Relaxed surfaces of TiPdF6 (Fm-3m)

Miller indices refer to the conventional cell with roughly a = 8.0 Å. A slab's termination, or an adsorbate's site, needn't be the most stable one. Unless it was free, the lattice is the bulk crystal's, which may come from another functional.

A (100) slab (36 F, 6 Pd and 6 Ti atoms), relaxed in r2SCAN:
48
Lattice="5.6891 0 0 0 11.3781 0 0 0 26.4835" pbc="T T F"
F 0 0.002 7.398
F 0 5.691 7.398
Ti 0 0.001 9.166
F 1.34 1.342 9.215
F 4.349 1.342 9.215
F 1.34 4.35 9.215
F 4.349 4.35 9.215
Ti 0 5.69 9.166
F 1.34 7.031 9.215
F 4.349 7.031 9.215
F 1.34 10.039 9.215
F 4.349 10.039 9.215
Pd 2.845 2.846 9.274
Pd 2.845 8.535 9.274
F 0 0 11.083
F 0 5.69 11.083
F 2.845 2.845 11.369
F 2.845 8.534 11.369
Pd 0 0 13.242
F 1.528 1.527 13.242
F 4.162 1.527 13.242
Ti 2.845 2.845 13.242
F 1.528 4.162 13.241
F 4.162 4.162 13.241
Pd 0 5.689 13.242
F 1.528 7.216 13.242
F 4.162 7.216 13.242
Ti 2.845 8.534 13.242
F 1.528 9.851 13.241
F 4.162 9.851 13.241
F 2.845 2.844 15.114
F 2.845 8.533 15.114
F 0 0 15.4
F 0 5.689 15.4
Pd 2.845 2.843 17.209
Pd 2.845 8.532 17.209
F 1.34 1.339 17.269
F 4.349 1.339 17.269
F 1.34 4.347 17.269
F 4.349 4.347 17.269
Ti 0 5.688 17.317
F 1.34 7.028 17.269
F 4.349 7.028 17.269
F 1.34 10.037 17.269
F 4.349 10.037 17.269
Ti 0 11.377 17.317
F 0 5.687 19.086
F 0 11.376 19.086

A (111) slab (48 F, 8 Pd and 8 Ti atoms), relaxed in r2SCAN with the first 34 atoms held:
64
Lattice="5.6891 0 0 0 9.8538 0 0 0 33.2804" pbc="T T F"
Pd 0 0 11.995
Pd 2.845 4.927 11.995
F 0 1.759 13.239
F 1.322 4.048 13.239
F 4.368 4.048 13.239
F 2.845 6.685 13.239
F 1.523 8.974 13.239
F 4.166 8.974 13.239
Ti 0 3.285 14.318
Ti 2.845 8.211 14.318
F 1.322 2.522 15.397
F 4.368 2.522 15.397
F 0 4.811 15.397
F 1.523 7.448 15.397
F 4.166 7.448 15.397
F 2.845 9.737 15.397
Pd 2.845 1.642 16.64
Pd 0 6.569 16.64
F 1.322 0.763 17.884
F 4.368 0.763 17.884
F 2.845 3.401 17.884
F 1.523 5.69 17.884
F 4.166 5.69 17.884
F 0 8.328 17.884
Ti 0 0 18.963
Ti 2.845 4.927 18.963
F 0 1.526 20.042
F 1.523 4.164 20.042
F 4.166 4.164 20.042
F 2.845 6.453 20.042
F 1.322 9.091 20.042
F 4.368 9.091 20.042
Pd 0 3.285 21.285
Pd 2.845 8.211 21.285
F 2.845 0.462 8.346
F 0 5.465 8.347
F 1.468 2.657 8.86
F 4.221 2.657 8.86
F 1.358 7.745 8.918
F 4.331 7.745 8.918
Ti 0 6.904 9.601
Ti 2.845 1.616 9.651
Pd 0 3.891 9.749
F 1.27 5.488 10.566
F 4.419 5.488 10.566
F 1.514 0.78 10.692
F 4.175 0.78 10.692
F 2.845 3.052 10.999
F 0 7.816 11.213
F 2.845 0.395 22.068
F 0 5.159 22.282
F 1.33 7.431 22.589
F 4.359 7.431 22.589
F 1.574 2.723 22.714
F 4.115 2.723 22.714
Pd 2.845 4.321 23.532
Ti 0 6.595 23.63
Ti 2.845 1.308 23.68
F 1.486 0.466 24.363
F 4.203 0.466 24.363
F 1.376 5.555 24.421
F 4.313 5.555 24.421
F 2.845 2.746 24.934
F 0 7.749 24.934

A (311) slab (36 F, 6 Pd and 6 Ti atoms, net moment 2 μB), relaxed in r2SCAN with the first 20 atoms held:
48
Lattice="5.6891 0 0 2.8445 9.4343 0 0 0 29.0832" pbc="T T F"
F 4.368 6.341 12.03
F 7.011 6.341 12.03
F 2.845 1.655 12.202
Pd 2.845 7.719 12.679
F 5.689 4.349 13.157
F 4.368 9.097 13.329
F 7.011 9.097 13.329
Ti 2.845 0.858 13.892
F 1.523 2.053 14.456
F 4.166 2.053 14.456
F 2.845 6.801 14.627
Pd 5.689 3.431 15.105
F 2.845 0.061 15.583
F 1.523 4.808 15.755
F 4.166 4.808 15.755
Ti 2.845 6.004 16.318
F 4.166 7.199 16.882
F 7.212 7.199 16.882
F 5.689 2.512 17.053
Pd 5.689 8.577 17.531
F 3.569 8.912 8.062
F 6.419 8.041 8.15
F 4.842 1.229 8.506
F 1.852 2.384 8.544
Pd 4.6 7.451 8.855
Ti 7.635 9.067 9.185
F 2.749 7.14 9.47
F 5.597 5.979 9.738
F 3.148 0.207 9.999
Pd 2.284 2.097 10.319
F 1.342 3.901 10.849
F 8.408 9.203 10.844
F 4.41 3.943 10.91
Ti 5.668 5.072 11.456
F 2.81 5.269 17.992
F 1.213 0.384 18.156
F 4.272 0.609 18.289
Ti 5.729 1.681 18.759
F 1.621 2.76 19.165
F 4.551 3.146 19.231
F 5.262 7.407 19.408
Pd 2.938 4.037 20.026
F 5.695 1.15 20.445
F 7.526 7.203 20.507
F 4.341 5.342 20.782
Ti 5.955 6.448 20.795
F 6.904 4.818 20.886
F 5.593 7.127 22.349
